Relaxed surfaces of GeGa3As2Sb (Imm2)

Miller indices refer to the conventional cell with roughly a = 4.1 Å, b = 28.7 Å, c = 5.8 Å. A slab's termination, or an adsorbate's site, needn't be the most stable one. Unless it was free, the lattice is the bulk crystal's, which may come from another functional.

A (010) slab (4 As, 6 Ga, 2 Ge and 2 Sb atoms), relaxed in r2SCAN+rVV10 with the first 6 atoms held:
14
Lattice="4.0885 0 0 0 5.7731 0 0 0 26.6126" pbc="T T F"
Sb 0 4.308 11.219
Ga 2.044 2.718 11.311
As 2.044 1.361 13.378
Ga 0 5.723 13.422
Ge 2.044 2.861 15.346
Ge 0 4.241 15.346
As 0 4.421 6.94
Ga 2.044 3.295 7.689
Ga 0 5.766 9.006
As 2.044 1.386 9.211
As 2.044 1.33 17.293
Ga 0 5.644 17.367
Ga 2.044 3.155 18.914
Sb 0 4.469 19.789

A (010) slab (4 As, 6 Ga, 2 Ge and 2 Sb atoms), relaxed in r2SCAN+rVV10:
14
Lattice="4.0885 0 0 0 5.7731 0 0 0 26.8443" pbc="T T F"
As 2.044 1.559 7.076
Ga 0 0.354 7.612
Ga 2.044 2.601 9.318
Sb 0 4.193 9.327
As 2.044 1.283 11.437
Ga 0 5.646 11.516
Ge 2.044 2.773 13.422
Ge 0 4.149 13.422
Ga 0 5.646 15.328
As 2.044 1.283 15.407
Ga 2.044 2.601 17.526
Sb 0 4.193 17.518
Ga 0 0.354 19.233
As 2.044 1.559 19.768

A (172) slab (20 As, 30 Ga, 10 Ge and 10 Sb atoms), relaxed in r2SCAN+rVV10 with the first 14 atoms held:
70
Lattice="10.0096 0 0 -3.3244 16.5331 0 0 0 22.6968" pbc="T T F"
Ga -0.087 7.096 11.226
Ge 9.131 2.391 11.312
Ga 3.316 4.63 11.278
As 5.8 4.682 11.278
As -0.841 9.436 11.341
Ga 3.37 11.664 11.328
Sb 2.505 14.143 11.342
Ga -0.082 14.282 11.284
Ga -0.024 0.12 11.401
As 2.46 0.094 11.356
Ge 6.665 2.365 11.357
Sb 2.5 7.116 11.376
As 5.834 11.832 11.361
Ga 6.705 9.549 11.47
Sb 2.739 0.19 6.856
Ge 5.835 4.925 6.855
Sb -0.593 9.66 6.905
As 9.182 2.65 7.141
As 2.566 7.068 7.055
As 5.869 11.993 7.069
As 2.55 14.251 7.073
Ga 0.264 0.516 7.605
Ga 6.908 9.884 7.59
Ga 6.765 2.81 7.709
Ge 3.554 4.959 7.742
Ga 0.244 7.299 7.709
Ga 0.222 14.391 7.713
Ga 3.552 12.163 7.803
Ga 6.573 5.726 9.125
Ga 3.258 8.256 9.135
Ga 6.666 12.864 9.235
Ga 3.24 15.4 9.158
Ga 3.292 1.235 9.271
As 5.778 1.223 9.316
Ge -0.047 3.545 9.294
Ge 2.412 3.512 9.287
As -0.936 5.846 9.262
Sb 5.863 8.265 9.31
Ga -0.004 10.649 9.326
As 2.471 10.584 9.304
As -0.876 12.966 9.34
Sb 5.857 15.36 9.251
Ge 5.794 1.181 13.345
Ga -0.029 3.424 13.347
As 2.45 3.503 13.305
Ge 3.323 1.195 13.424
Ga 6.498 5.848 13.401
Sb -0.894 5.897 13.421
As 5.829 8.238 13.397
Ga 0.023 10.504 13.405
As 2.49 10.612 13.385
Sb -0.865 12.985 13.425
As 5.773 15.374 13.373
Ga 6.531 13 13.457
Ga 3.281 15.418 13.525
Ga 3.365 8.327 13.586
Ge 0.274 0.316 14.879
Ga 6.886 2.63 14.934
Ga 3.446 5.008 14.958
Ga 0.304 7.531 15.03
Ga 6.973 9.676 14.982
Ga 3.419 12.189 14.981
Ga 0.285 14.695 15.038
As 9.271 2.396 15.519
As 2.613 7.192 15.649
As -0.689 9.633 15.615
Ge 2.61 0.348 15.688
As 2.612 14.362 15.658
Sb 5.896 4.888 15.829
Sb 5.876 11.926 15.811

A (100) slab (20 As, 30 Ga, 10 Ge and 10 Sb atoms), relaxed in r2SCAN+rVV10:
70
Lattice="5.7731 0 0 0 28.6514 0 0 0 22.4571" pbc="T T F"
Sb 4.249 10.187 6.728
Sb 4.249 18.465 6.728
Ge 4.015 14.326 6.865
As 4.195 1.916 6.99
As 4.211 6.099 6.954
As 4.211 22.553 6.954
As 4.195 26.735 6.99
Ga 5.304 4.032 7.559
Ga 5.494 8.063 7.595
Ga 5.391 12.422 7.591
Ga 5.391 16.23 7.591
Ga 5.494 20.589 7.595
Ga 5.304 24.62 7.559
Ge 5.484 0 7.658
Ga 2.897 10.302 9.022
Ga 2.897 18.35 9.022
Sb 1.562 4.144 9.145
Ga 3.07 6.302 9.138
Ge 2.989 14.326 9.132
Ga 3.07 22.35 9.138
Sb 1.562 24.508 9.145
Ge 1.525 0 9.242
Ga 2.97 1.946 9.174
As 1.545 8.218 9.192
As 1.48 12.335 9.195
As 1.48 16.317 9.195
As 1.545 20.433 9.192
Ga 2.97 26.706 9.174
Ge 0.038 0 11.229
As 4.362 1.996 11.229
Ga 5.728 4.072 11.229
As 4.408 6.148 11.229
Ga 0.161 8.103 11.229
Sb 4.359 10.208 11.229
Ga 0.065 12.393 11.229
Ge 4.32 14.326 11.229
Ga 0.065 16.259 11.229
Sb 4.359 18.443 11.229
Ga 0.161 20.548 11.229
As 4.408 22.503 11.229
Ga 5.728 24.579 11.229
As 4.362 26.656 11.229
Ge 1.525 0 13.215
Ga 2.97 1.946 13.283
Sb 1.562 4.144 13.312
Ga 3.07 6.302 13.319
As 1.545 8.218 13.265
As 1.48 12.335 13.262
Ge 2.989 14.326 13.325
As 1.48 16.317 13.262
As 1.545 20.433 13.265
Ga 3.07 22.35 13.319
Sb 1.562 24.508 13.312
Ga 2.97 26.706 13.283
Ga 2.897 10.302 13.435
Ga 2.897 18.35 13.435
Ge 5.484 0 14.799
Ga 5.304 4.032 14.898
Ga 5.494 8.063 14.862
Ga 5.391 12.422 14.866
Ga 5.391 16.23 14.866
Ga 5.494 20.589 14.862
Ga 5.304 24.62 14.898
As 4.195 1.916 15.467
As 4.211 6.099 15.503
As 4.211 22.553 15.503
As 4.195 26.735 15.467
Ge 4.015 14.326 15.592
Sb 4.249 10.187 15.729
Sb 4.249 18.465 15.729

A (110) slab (24 As, 36 Ga, 12 Ge and 12 Sb atoms), relaxed in r2SCAN+rVV10:
84
Lattice="5.7731 0 0 0 28.9417 0 0 0 26.4226" pbc="T T F"
Sb 1.086 4.259 7.36
Ge 4.909 14.018 7.392
Sb 4.387 18.699 7.351
As 1.083 8.375 8.045
Ga 5.547 16.369 7.998
As 4.314 22.846 8.072
Ga 1.911 1.877 8.307
Ga 2.355 6.329 8.479
Ga 5.588 20.798 8.474
As 4.39 27.121 8.564
Ga 2.153 10.438 8.845
As 1.19 12.75 8.816
Ga 5.411 24.89 8.892
Ge 0.137 0.114 9.198
Ge 3.101 14.375 9.219
As 4.142 1.871 9.497
Ga 5.425 4.007 9.584
As 1.663 16.389 9.569
Ga 3.001 18.476 9.605
As 4.166 6.065 10.086
As 1.637 20.495 10.068
Ga 5.674 8.014 10.19
Ga 3.143 22.441 10.21
Sb 4.222 10.203 10.475
Sb 1.675 24.622 10.476
Ga 3.09 26.851 10.709
Ga 0.002 12.328 10.95
Ge 1.458 28.64 11.21
Ge 4.329 14.209 11.314
Ga 0.141 16.077 11.549
Ga 2.849 1.629 11.593
Sb 1.288 3.777 11.706
Sb 4.496 18.275 11.767
Ga 2.765 5.906 12.124
Ga 0.276 20.365 12.14
As 1.26 7.856 12.29
As 4.532 22.306 12.276
Ga 2.692 9.852 12.599
Ga 0.06 24.391 12.58
As 4.367 26.39 12.808
As 1.439 11.935 12.898
Ge 0.038 28.332 13.157
Ge 2.924 13.925 13.266
As 4.325 1.381 13.525
As 1.48 15.867 13.615
Ga 5.578 3.464 13.824
Ga 2.947 17.867 13.843
As 4.146 5.46 14.133
As 1.646 19.952 14.147
Ga 5.652 7.41 14.298
Ga 3.163 21.892 14.283
Sb 4.175 9.538 14.716
Sb 1.609 23.983 14.656
Ga 5.735 11.686 14.83
Ga 3.028 26.18 14.873
Ge 1.442 28.048 15.109
Ge 4.344 13.618 15.213
Ga 2.888 0.988 15.472
Ga 0.204 15.406 15.713
Sb 1.336 3.113 15.948
Sb 4.562 17.635 15.946
Ga 2.788 5.302 16.232
Ga 0.256 19.816 16.213
As 1.279 7.25 16.337
As 4.524 21.763 16.355
Ga 2.539 9.309 16.839
Ga 0.114 23.781 16.817
As 1.256 11.445 16.925
As 4.55 25.868 16.853
Ge 3.023 13.201 17.225
Ge 0.214 27.882 17.204
Ga 2.525 17.368 17.531
As 4.076 0.566 17.607
Ga 5.039 2.878 17.577
Ga 5.242 6.987 17.944
As 1.503 15.137 17.859
Ga 2.701 21.459 17.949
Ga 4.797 11.439 18.116
As 3.97 4.941 18.377
As 1.428 19.411 18.351
Ga 2.661 25.888 18.424
Ge 2.023 28.24 19.03
Sb 3.973 9.057 19.063
Sb 1.501 23.558 19.072
